Relaxed structures from a DFT study of an O vacancy holding one H in amorphous In-Ga oxide (In:Ga = 1:1)

They can include metastable forms and reference structures, such as a clean host or a free molecule. Learned potentials proposed many of the starting structures, and made any amorphous part.

A periodic cell (Ga36HIn36O107, charge +1), relaxed in r2SCAN:
180
Lattice="13.2129 0 0 0 13.2129 0 0 0 13.2129" pbc="T T T"
In 8.033 8.466 0.123
O 11.856 11.743 0.107
O 5.823 0.238 0.181
O 8.978 12.147 0.234
Ga 0.12 5.311 0.343
O 11.918 6.403 0.364
In 4.718 2.188 0.541
O 2.778 1.026 0.61
O 11.334 1.53 0.581
O 6.353 3.649 0.58
Ga 12.675 0.081 0.704
O 0.26 3.477 0.702
O 9.878 7.636 0.66
Ga 2.9 6.398 0.935
In 0 10.243 0.914
In 3.22 9.651 0.991
O 6.64 7.256 1.147
Ga 2.409 12.466 1.113
In 10.078 5.622 1.296
Ga 6.819 0.283 1.707
O 1.376 5.769 1.693
O 8.363 1.41 1.769
O 8.745 9.674 1.846
O 0.697 12.176 1.825
Ga 8.986 11.477 1.933
O 3.623 3.343 2.044
O 3.754 11.634 2.004
In 1.793 2.4 2.057
O 0.008 1.265 2.199
O 4.319 6.245 2.151
O 1.398 9.312 2.246
In 11.91 2.887 2.256
O 8.341 5.131 2.302
Ga 10.199 8.609 2.253
In 7.384 3.307 2.407
O 4.594 9.101 2.401
O 11.698 9.63 2.399
O 5.721 1.55 2.532
O 11.484 4.857 2.599
Ga 5.551 7.607 2.604
O 7.419 12.159 2.79
O 10.295 12.334 2.966
Ga 4.263 4.661 3.166
Ga 1.105 5.258 3.436
O 9.926 7.216 3.382
O 2.489 0.899 3.49
O 0.61 3.488 3.609
In 4.636 10.774 3.648
In 9.252 0.819 3.74
O 5.995 4.419 3.653
In 0.613 0.038 3.768
O 10.767 2.204 3.803
In 8.088 6.226 4.046
In 4.418 1.064 4.095
In 0.677 8.654 4.055
In 11.269 10.782 4.144
O 0.153 6.606 4.17
O 6.321 7.28 4.223
O 8.253 2.768 4.305
O 2.794 5.07 4.266
O 6.354 9.918 4.429
In 11.366 6.088 4.458
O 13.086 11.612 4.705
O 2.748 7.809 4.825
O 9.352 10.531 4.832
O 11.959 8.888 5.035
In 7.397 11.586 4.99
O 5.166 12.539 4.988
O 9.52 5.121 5.134
Ga 10.065 3.295 5.165
O 8.257 0.131 5.435
O 13.107 1.147 5.381
O 4.765 2.626 5.401
Ga 0.113 2.969 5.42
In 6.691 3.508 5.452
O 11.903 4.205 5.451
O 3.677 10.516 5.455
Ga 6.574 8.575 5.671
Ga 2.744 6.228 5.751
O 8.379 7.892 5.889
O 1.087 9.641 6.023
Ga 2.831 9.095 6.113
O 1.994 3.119 6.156
O 7.163 5.396 6.289
Ga 9.095 9.553 6.337
O 10.078 1.895 6.441
Ga 0.757 11.413 6.357
Ga 3.763 3.549 6.638
O 4.201 5.362 6.613
Ga 4.147 11.957 6.603
H 1.892 2.297 6.684
O 11.233 6.715 6.699
Ga 11.937 8.464 6.829
O 7.455 10.297 6.809
O 2.268 12.451 6.776
O 1.376 6.166 6.947
In 11.841 0.793 7.087
O 7.213 2.368 7.115
In 9.087 6.288 7.124
O 5.561 7.901 7.099
Ga 8.708 0.712 7.181
Ga 5.8 6.072 7.334
O 12.755 2.801 7.358
In 11.899 4.787 7.542
O 10.542 9.593 7.456
O 12.795 12.076 7.564
O 4.351 0.364 7.653
O 10.146 12.704 7.694
O 3.022 8.376 7.791
O 9.842 4.5 7.871
O 4.812 10.839 7.955
Ga 2.528 0.626 8.116
Ga 5.783 1.48 8.071
O 4.439 2.949 8.206
Ga 1.413 7.45 8.227
O 13.073 8.483 8.238
O 7.148 13.205 8.166
Ga 4.645 9.067 8.536
In 8.22 3.442 8.641
Ga 10.367 11.111 8.592
In 6.807 11.165 8.74
In 0.966 2.833 8.895
O 6.39 5.233 8.909
O 9.11 1.582 9.03
O 8.455 7.096 8.966
O 0.018 4.793 9.135
O 12.269 0.92 9.323
O 8.781 10.649 9.41
O 6.254 9.196 9.557
In 0.048 12.256 9.627
O 6.447 2.265 9.698
O 1.906 0.013 9.758
Ga 10.591 1.071 9.986
In 5.056 3.868 10.036
O 11.568 10.964 10.028
O 1.313 7.285 10.072
O 1.093 10.538 10.146
O 3.389 5.128 10.242
Ga 7.627 5.955 10.268
In 8.433 8.775 10.307
In 12.903 9.033 10.344
O 3.77 9.115 10.297
In 7.653 0.613 10.384
O 8.769 4.399 10.437
Ga 13.144 5.859 10.653
O 6.461 12.195 10.683
O 11.838 7.204 10.753
O 1.355 2.887 11.028
In 3.14 7.138 11.136
In 2.833 10.865 11.142
O 9.715 13.064 11.075
O 10.761 2.349 11.289
Ga 10.29 4.147 11.425
Ga 5.545 9.11 11.367
O 6.467 4.748 11.464
In 2.396 1.043 11.601
O 12.042 4.555 11.64
O 8.069 7.06 11.645
O 3.744 12.689 11.558
Ga 2.635 4.227 11.69
O 5.176 7.314 11.657
O 3.899 2.704 11.802
O 9.992 9.183 11.774
In 10.348 11.213 11.948
O 1.226 5.526 12.049
O 7.221 9.681 11.954
O 7.94 1.851 12.072
In 12.707 2.525 12.133
Ga 5.394 12.125 12.168
O 0.378 0.626 12.344
Ga 7.654 3.618 12.362
Ga 11.28 7.84 12.475
O 12.685 9.069 12.497
O 4.667 10.397 12.492
O 9.333 4.221 13.031
O 3.686 5.196 12.985
In 9.495 0.956 13.097
In 5.718 5.867 13.09
O 2.776 7.901 13.136
O 1.969 11.01 13.12

A periodic cell (Ga36HIn36O107, charge +1), relaxed in HSE06:
180
Lattice="13.2129 0 0 0 13.2129 0 0 0 13.2129" pbc="T T T"
In 8.03 8.451 0.113
O 11.873 11.757 0.096
O 5.81 0.242 0.183
O 8.996 12.109 0.247
Ga 0.119 5.318 0.336
O 11.918 6.408 0.368
O 2.772 1.014 0.627
O 11.312 1.525 0.59
In 4.699 2.182 0.554
O 6.355 3.602 0.592
Ga 12.677 0.099 0.696
O 0.241 3.487 0.709
O 9.87 7.624 0.656
Ga 2.91 6.388 0.931
In 13.196 10.255 0.93
In 3.19 9.635 1.036
O 6.621 7.24 1.108
Ga 2.406 12.459 1.128
In 10.074 5.614 1.28
Ga 6.776 0.272 1.729
O 1.381 5.767 1.684
O 8.329 1.384 1.793
O 8.717 9.645 1.844
O 0.687 12.193 1.824
Ga 8.944 11.45 1.946
O 3.598 3.353 2.033
O 3.723 11.609 2.038
In 1.784 2.394 2.062
O 0 1.276 2.201
O 4.299 6.253 2.174
Ga 10.181 8.601 2.25
In 11.899 2.882 2.257
O 8.344 5.111 2.295
O 1.361 9.311 2.262
In 7.366 3.3 2.424
O 4.608 9.102 2.402
O 11.654 9.653 2.388
O 5.677 1.532 2.543
O 11.454 4.84 2.589
Ga 5.552 7.596 2.577
O 7.362 12.115 2.775
O 10.236 12.316 2.986
Ga 4.253 4.659 3.159
Ga 1.112 5.259 3.428
O 9.938 7.209 3.384
O 2.475 0.914 3.508
O 0.607 3.495 3.61
In 9.245 0.822 3.741
O 5.976 4.392 3.657
In 4.656 10.773 3.655
In 0.601 0.057 3.765
O 10.741 2.209 3.793
In 8.114 6.216 4.022
In 4.4 1.066 4.119
In 0.681 8.636 4.075
In 11.266 10.778 4.144
O 0.139 6.596 4.152
O 6.366 7.279 4.176
O 8.235 2.77 4.313
O 2.791 5.077 4.265
In 11.365 6.06 4.447
O 6.354 9.917 4.457
O 13.063 11.643 4.697
O 2.733 7.808 4.837
O 9.359 10.504 4.829
O 11.983 8.903 5.045
In 7.421 11.568 4.99
O 5.153 12.546 4.985
O 9.518 5.117 5.124
Ga 10.055 3.286 5.171
O 8.254 0.122 5.42
O 13.09 1.157 5.378
O 4.771 2.619 5.42
Ga 0.111 2.971 5.421
In 6.687 3.514 5.464
O 11.895 4.196 5.456
O 3.699 10.516 5.454
Ga 6.577 8.542 5.648
Ga 2.749 6.226 5.755
O 8.375 7.894 5.904
O 1.107 9.672 5.997
Ga 2.838 9.108 6.105
O 1.998 3.131 6.157
O 7.155 5.395 6.297
Ga 9.089 9.553 6.348
Ga 0.767 11.435 6.33
O 10.074 1.882 6.444
O 4.203 5.359 6.615
Ga 4.156 11.967 6.599
H 1.887 2.32 6.686
Ga 3.769 3.546 6.652
O 11.233 6.706 6.694
Ga 11.929 8.456 6.833
O 7.482 10.34 6.818
O 2.28 12.465 6.771
O 1.393 6.189 6.954
In 11.841 0.794 7.094
O 7.219 2.383 7.124
In 9.085 6.286 7.117
O 5.562 7.904 7.081
Ga 8.72 0.677 7.173
Ga 5.798 6.079 7.34
O 12.76 2.803 7.364
In 11.891 4.777 7.541
O 10.539 9.586 7.455
O 12.816 12.089 7.543
O 4.36 0.378 7.656
O 10.152 12.675 7.662
O 9.841 4.492 7.829
O 3.028 8.404 7.785
O 4.829 10.858 7.949
Ga 2.543 0.632 8.12
Ga 5.798 1.488 8.079
O 7.16 0 8.168
O 4.461 2.961 8.216
Ga 1.423 7.474 8.227
O 13.08 8.495 8.235
Ga 4.642 9.097 8.534
In 8.274 3.4 8.635
Ga 10.361 11.1 8.593
In 6.817 11.176 8.737
In 0.984 2.851 8.886
O 6.376 5.279 8.928
O 9.13 1.546 9.044
O 8.488 7.105 8.958
O 0.007 4.797 9.128
O 12.25 0.878 9.304
O 8.779 10.64 9.412
O 6.246 9.218 9.551
In 0.06 12.243 9.589
O 6.467 2.271 9.703
O 1.886 0.041 9.752
Ga 10.605 1.052 10.018
In 5.086 3.886 10.024
O 11.576 10.961 10.015
O 1.33 7.283 10.067
Ga 7.664 5.948 10.241
O 1.089 10.55 10.185
O 3.421 5.13 10.261
In 8.429 8.777 10.308
In 12.908 9.044 10.348
O 3.761 9.13 10.294
In 7.664 0.619 10.392
O 8.81 4.413 10.384
Ga 13.153 5.859 10.649
O 6.461 12.221 10.681
O 11.87 7.223 10.763
O 1.358 2.897 11.019
In 3.14 7.15 11.134
O 9.73 13.056 11.107
In 2.828 10.848 11.181
O 10.814 2.366 11.264
Ga 10.294 4.139 11.416
Ga 5.541 9.127 11.358
O 6.503 4.72 11.47
In 2.386 1.049 11.603
O 12.04 4.576 11.645
O 8.048 7.062 11.623
O 5.162 7.332 11.629
O 3.714 12.686 11.556
Ga 2.652 4.226 11.688
O 3.883 2.696 11.829
O 9.996 9.183 11.771
O 1.235 5.519 12.048
O 7.223 9.66 11.951
In 10.372 11.201 11.955
O 7.996 1.845 12.071
In 12.724 2.555 12.134
Ga 5.376 12.146 12.153
O 0.385 0.67 12.363
Ga 7.652 3.591 12.403
Ga 11.291 7.847 12.479
O 12.676 9.092 12.507
O 4.671 10.414 12.478
O 9.328 4.24 13.007
O 3.711 5.206 12.981
In 5.725 5.887 13.021
In 9.485 0.904 13.139
O 2.795 7.899 13.148
O 1.976 10.992 13.15
